Relaxed structures from a DFT study of the reaction Cl* + H* → HCl(g) (recombinative desorption) at the two atoms of one dimer (Si-Cl and Si-H) on otherwise H-covered Si(001)-2×1

They can include metastable forms and reference structures, such as a clean host or a free molecule. Learned potentials proposed many of the starting structures, and made any amorphous part.

A slab (ClH47Si112), relaxed in r2SCAN+rVV10 with the first 64 atoms held:
160
Lattice="15.3748 0 0 0 15.3748 0 0 0 25" pbc="T T F"
H 1.922 0.789 6
H 5.766 0.789 6
H 9.609 0.789 6
H 13.453 0.789 6
H 1.922 3.055 6
H 5.766 3.055 6
H 9.609 3.055 6
H 13.453 3.055 6
H 1.922 4.633 6
H 5.766 4.633 6
H 9.609 4.633 6
H 13.453 4.633 6
H 1.922 6.899 6
H 5.766 6.899 6
H 9.609 6.899 6
H 13.453 6.899 6
H 1.922 8.476 6
H 5.766 8.476 6
H 9.609 8.476 6
H 13.453 8.476 6
H 1.922 10.742 6
H 5.766 10.742 6
H 9.609 10.742 6
H 13.453 10.742 6
H 1.922 12.32 6
H 5.766 12.32 6
H 9.609 12.32 6
H 13.453 12.32 6
H 1.922 14.586 6
H 5.766 14.586 6
H 9.609 14.586 6
H 13.453 14.586 6
Si 1.922 1.922 6.968
Si 5.766 1.922 6.968
Si 9.609 1.922 6.968
Si 13.453 1.922 6.968
Si 1.922 5.766 6.968
Si 5.766 5.766 6.968
Si 9.609 5.766 6.968
Si 13.453 5.766 6.968
Si 1.922 9.609 6.968
Si 5.766 9.609 6.968
Si 9.609 9.609 6.968
Si 13.453 9.609 6.968
Si 1.922 13.453 6.968
Si 5.766 13.453 6.968
Si 9.609 13.453 6.968
Si 13.453 13.453 6.968
Si 0 1.922 8.327
Si 3.844 1.922 8.327
Si 7.687 1.922 8.327
Si 11.531 1.922 8.327
Si 0 5.766 8.327
Si 3.844 5.766 8.327
Si 7.687 5.766 8.327
Si 11.531 5.766 8.327
Si 0 9.609 8.327
Si 3.844 9.609 8.327
Si 7.687 9.609 8.327
Si 11.531 9.609 8.327
Si 0 13.453 8.327
Si 3.844 13.453 8.327
Si 7.687 13.453 8.327
Si 11.531 13.453 8.327
Si 3.877 0 9.684
Si 7.654 0 9.684
Si 11.564 0 9.685
Si 15.342 0 9.684
Si 3.875 3.843 9.683
Si 7.654 3.844 9.684
Si 11.564 3.844 9.684
Si 15.342 3.844 9.684
Si 3.876 7.687 9.683
Si 7.654 7.687 9.684
Si 11.566 7.687 9.683
Si 15.343 7.687 9.684
Si 3.875 11.532 9.683
Si 7.654 11.531 9.684
Si 11.564 11.531 9.684
Si 15.342 11.531 9.684
Si 1.922 0 10.958
Si 9.609 0 10.959
Si 1.922 3.844 10.958
Si 9.609 3.844 10.958
Si 1.922 7.687 10.959
Si 9.611 7.687 10.955
Si 1.922 11.531 10.959
Si 9.609 11.531 10.958
Si 5.766 0 11.127
Si 13.453 0 11.126
Si 5.764 3.842 11.124
Si 13.453 3.843 11.126
Si 5.765 7.687 11.124
Si 13.454 7.687 11.126
Si 5.764 11.533 11.124
Si 13.454 11.531 11.126
Si 1.922 1.922 12.274
Si 9.609 1.922 12.275
Si 1.923 5.765 12.275
Si 9.614 5.768 12.273
Si 1.923 9.609 12.275
Si 9.614 9.606 12.273
Si 1.922 13.453 12.274
Si 9.609 13.452 12.275
Si 5.765 1.922 12.528
Si 13.453 1.922 12.528
Si 5.759 5.764 12.523
Si 13.456 5.765 12.528
Si 5.759 9.611 12.523
Si 13.457 9.61 12.527
Si 5.765 13.453 12.528
Si 13.453 13.453 12.528
Si 0.11 1.922 13.768
Si 3.734 1.922 13.768
Si 7.796 1.924 13.769
Si 11.422 1.922 13.768
Si 0.112 5.766 13.768
Si 3.734 5.766 13.77
Si 7.791 5.755 13.757
Si 11.427 5.764 13.769
Si 0.111 9.609 13.768
Si 3.734 9.609 13.77
Si 7.791 9.619 13.757
Si 11.426 9.61 13.769
Si 0.11 13.453 13.768
Si 3.734 13.453 13.768
Si 7.796 13.451 13.769
Si 11.422 13.452 13.768
Si 8.409 7.687 14.95
Si 0.718 0 14.987
Si 3.126 0 14.987
Si 8.404 0 14.988
Si 10.813 0 14.988
Si 0.718 3.843 14.988
Si 3.127 3.843 14.989
Si 8.406 3.845 14.991
Si 10.814 3.844 14.989
Si 0.721 7.687 14.988
Si 3.129 7.687 14.992
Si 10.82 7.687 14.985
Si 0.719 11.531 14.988
Si 3.127 11.531 14.989
Si 8.406 11.53 14.991
Si 10.814 11.53 14.989
H 0.182 0 16.381
H 3.662 0.001 16.381
H 7.87 -0.001 16.382
H 11.348 0 16.381
H 0.181 3.844 16.381
H 3.663 3.843 16.382
H 11.35 3.845 16.382
H 7.866 3.851 16.382
H 0.183 7.687 16.381
H 3.664 7.688 16.385
H 11.315 7.688 16.393
H 0.182 11.53 16.381
H 3.663 11.532 16.382
H 7.865 11.524 16.381
H 11.35 11.53 16.383
Cl 7.637 7.687 16.887
